Relaxed structures: I4/mmm In(101) on P63/mmc PtSn(10-11)

8 cells of In(101) on 3 of PtSn(10-11), with [1-1-1] along [2-1-1-3]; the film is strained by +4.1% and +1.9% in the plane and −5.1% along its normal. The learned potential PET-MAD placed the film on the substrate, for up to three pairs of terminations. DFT then relaxed up to 6 Å on each side of the interface, with the rest of the substrate held and the rest of the film rigid, and the same atoms of each slab alone.

The interface (In40Pt24Sn24), relaxed in r2SCAN+rVV10:
88
Lattice="2.064 6.5315 0 -10.3201 6.5315 0 0 0 35.84" pbc="T T F"
Sn -2.06 1.332 6.657
Sn -8.252 7.864 6.657
Sn -4.124 7.864 6.657
Pt -4.123 3.107 6.973
Pt 0.005 3.107 6.973
Pt -6.187 9.639 6.973
Sn -6.188 4.75 7.098
Sn -2.06 4.75 7.098
Sn -8.252 11.282 7.098
Pt -0.002 0.631 8.293
Pt -6.194 7.163 8.293
Pt -2.066 7.163 8.293
Sn -4.126 3.113 9.612
Sn 0.002 3.113 9.612
Sn -6.19 9.645 9.612
Pt -6.191 4.928 9.877
Pt -2.063 4.928 9.877
Pt -8.255 11.46 9.877
Sn -8.254 6.724 10.082
Sn -4.126 6.724 10.082
Sn 0.002 6.725 10.082
Pt -2.064 2.618 11.344
Pt -8.256 9.149 11.344
Pt -4.128 9.149 11.344
Sn -6.192 5.059 12.6
Sn -2.056 5.066 12.588
Sn -8.268 11.585 12.598
Pt 0.01 6.847 12.824
Pt -8.265 6.853 12.833
Pt -4.133 6.858 12.813
Sn 0.001 2.097 13.113
Sn -6.199 8.63 13.079
Sn -2.061 8.636 13.09
Pt -0.029 4.534 14.316
Pt -4.101 4.565 14.286
Pt -6.205 11.081 14.298
Sn -8.286 6.974 15.636
Sn -4.143 7.015 15.555
Sn 0.036 7.009 15.563
Pt -6.205 8.758 15.789
Pt -2.057 8.835 15.799
Pt 0.004 2.251 15.864
Sn -6.196 4.038 15.975
Sn -8.256 10.58 15.993
Sn -2.064 4.058 16.123
Pt -2.049 6.478 17.185
Pt -6.18 6.358 17.328
Pt 2.014 6.385 17.416
In -5.996 8.777 18.542
In -1.679 8.899 18.54
In -0.462 2.349 18.611
In -0.265 5.676 18.936
In -3.923 6.411 19.031
In -8.084 10.654 19.05
In -6.034 4.253 19.113
In -8.26 6.678 19.132
In -2.317 2.932 21.236
In -3.656 8.534 21.401
In -0.06 0.525 21.469
In -5.992 11.104 21.539
In 0.861 3.655 21.611
In -1.311 6.29 21.618
In -6.883 7.908 21.597
In -4.567 5.231 21.684
In -4.196 3.442 24.097
In -0.842 4.258 24.097
In -6.518 5.891 24.097
In -3.164 6.707 24.097
In 0.19 7.524 24.097
In -8.84 8.34 24.097
In -5.486 9.157 24.097
In -7.808 11.606 24.097
In -0.435 2.339 26.607
In -6.111 3.972 26.607
In -2.757 4.788 26.607
In 0.598 5.605 26.607
In -8.433 6.421 26.607
In -5.079 7.238 26.607
In -1.725 8.054 26.607
In -7.401 9.687 26.607
In -0.029 0.404 29.233
In -2.351 2.854 29.233
In 1.003 3.67 29.233
In -4.673 5.303 29.233
In -1.319 6.119 29.233
In -6.995 7.752 29.233
In -3.641 8.569 29.233
In -5.963 11.018 29.233

The strained slab of I4/mmm In(101) alone (In40), relaxed in r2SCAN+rVV10:
40
Lattice="2.064 6.5315 0 -10.3201 6.5315 0 0 0 24" pbc="T T F"
In -0.392 2.421 6.868
In -6.068 4.053 6.868
In -2.714 4.87 6.868
In 0.64 5.686 6.868
In -8.39 6.503 6.868
In -5.036 7.319 6.868
In -1.682 8.136 6.868
In -7.358 9.769 6.868
In 0.014 0.488 9.492
In -2.308 2.938 9.492
In 1.046 3.754 9.492
In -4.63 5.387 9.492
In -1.276 6.204 9.492
In -6.952 7.836 9.492
In -3.598 8.653 9.492
In -5.92 11.102 9.492
In -4.22 3.466 11.996
In -0.866 4.282 11.996
In -6.542 5.915 11.996
In -3.188 6.732 11.996
In 0.166 7.548 11.996
In -8.864 8.364 11.996
In -5.51 9.181 11.996
In -7.832 11.63 11.996
In -0.459 2.363 14.506
In -6.135 3.996 14.506
In -2.781 4.813 14.506
In 0.573 5.629 14.506
In -8.457 6.446 14.506
In -5.103 7.262 14.506
In -1.749 8.078 14.506
In -7.425 9.711 14.506
In -0.053 0.428 17.132
In -2.375 2.878 17.132
In 0.979 3.694 17.132
In -4.697 5.327 17.132
In -1.343 6.144 17.132
In -7.019 7.776 17.132
In -3.665 8.593 17.132
In -5.987 11.042 17.132

The interface (In40Pt24Sn24), relaxed in r2SCAN+rVV10:
88
Lattice="2.064 6.5315 0 -10.3201 6.5315 0 0 0 36" pbc="T T F"
Pt -8.254 5.433 6.553
Pt -4.126 5.433 6.553
Pt 0.002 5.433 6.553
Sn -2.059 1.312 7.407
Sn -8.251 7.844 7.407
Sn -4.123 7.844 7.407
Pt -4.123 3.011 7.803
Pt 0.005 3.011 7.803
Pt -6.187 9.542 7.803
Sn -6.188 4.789 8.005
Sn -2.06 4.789 8.005
Sn -8.252 11.32 8.005
Pt 0 0.706 9.256
Pt -6.192 7.238 9.256
Pt -2.064 7.238 9.256
Sn -4.125 3.142 10.494
Sn 0.003 3.142 10.494
Sn -6.189 9.673 10.494
Pt -6.19 4.931 10.741
Pt -2.062 4.931 10.741
Pt -8.254 11.463 10.741
Sn -8.254 6.721 10.965
Sn -4.126 6.721 10.965
Sn 0.002 6.721 10.965
Pt -2.05 2.636 12.235
Pt -8.252 9.166 12.235
Pt -4.125 9.174 12.234
Sn -6.185 5.083 13.473
Sn -2.039 5.076 13.487
Sn -8.253 11.592 13.486
Pt -8.275 6.885 13.679
Pt -4.126 6.884 13.662
Pt 0.021 6.887 13.681
Sn -2.054 8.691 14.043
Sn 0.003 2.184 14.094
Sn -6.196 8.672 14.063
Pt -4.11 4.622 15.226
Pt -6.153 11.128 15.226
Pt 0.011 4.637 15.28
Sn -4.145 7.131 16.336
Sn -8.337 7.081 16.373
Sn 0.024 7.134 16.378
Pt -2.051 8.775 16.83
Sn -6.181 4.063 16.921
Pt -6.261 8.732 16.885
Sn -8.203 10.729 16.913
Pt 0.011 2.323 16.972
Sn -2.089 4.154 16.981
In -5.989 6.419 18.756
In -2.561 6.71 18.867
In -0.051 4.797 19.248
In -8.467 8.558 19.183
In -1.345 1.395 19.255
In -4.073 3.292 19.409
In -7.088 12.102 19.361
In -5.392 9.44 19.474
In -4.527 5.49 21.563
In -2.053 3.116 21.815
In -1.251 6.335 21.815
In -6.768 7.801 21.809
In -3.497 8.586 21.81
In 0.091 0.535 21.903
In -9.005 10.316 21.852
In -5.673 11.238 21.965
In -0.178 2.645 24.408
In -5.854 4.278 24.408
In -2.5 5.095 24.408
In 0.854 5.911 24.408
In -8.176 6.728 24.408
In -4.822 7.544 24.408
In -1.468 8.361 24.408
In -7.144 9.993 24.408
In -1.617 1.299 26.918
In -3.939 3.748 26.918
In -0.585 4.564 26.918
In -6.261 6.197 26.918
In -2.907 7.014 26.918
In -8.584 8.646 26.918
In -5.229 9.463 26.918
In -7.551 11.912 26.918
In -2.023 3.233 29.544
In -4.345 5.683 29.544
In -0.991 6.499 29.544
In -10.021 7.316 29.544
In -6.667 8.132 29.544
In -3.313 8.949 29.544
In -8.989 10.581 29.544
In -5.635 11.398 29.544
